Relaxed structures from a DFT study of the gas-phase abstraction MoF5 + CH3 → MoF4 + CH3F

They can include metastable forms and fragments. Learned potentials proposed many of the starting structures.

A free molecule (4 F and 1 Mo atoms, triplet), relaxed in ωB97X-D3(BJ):
5
pbc="F F F"
Mo 0.002 0.001 -0.001
F 1.779 0.468 -0.216
F -0.144 -1.281 1.326
F -0.658 -0.684 -1.588
F -0.978 1.495 0.479

A free molecule (4 F and 1 Mo atoms, singlet), relaxed in ωB97X-D3(BJ):
5
pbc="F F F"
Mo -0.003 0.001 -0.003
F 1.834 0.188 0.092
F -0.406 -1.272 1.276
F -0.556 -0.52 -1.688
F -0.869 1.603 0.322

The products' complex (1 C, 5 F, 3 H and 1 Mo atoms, triplet), relaxed in ωB97X-D3(BJ):
10
pbc="F F F"
Mo -1.249 -0.099 0.803
F -1.125 1.587 0.033
F -0.669 -0.341 2.539
F -3.098 -0.116 1.106
F 1.002 -0.077 0.42
F -1.167 -1.516 -0.394
C 1.492 0.109 -0.904
H 1.091 -0.708 -1.518
H 2.586 0.07 -0.838
H 1.138 1.09 -1.246

The reactants' complex (1 C, 5 F, 3 H and 1 Mo atoms, triplet), relaxed in ωB97X-D3(BJ):
10
pbc="F F F"
Mo 0.069 -0.168 1.014
F -1.373 0.907 0.787
F 1.156 1.35 1.17
F 0.173 -0.466 2.81
F 1.462 -1.074 0.289
F -1.023 -1.671 0.78
C -0.112 0.258 -1.631
H 0.505 -0.561 -2.009
H -1.2 0.177 -1.704
H 0.341 1.247 -1.506
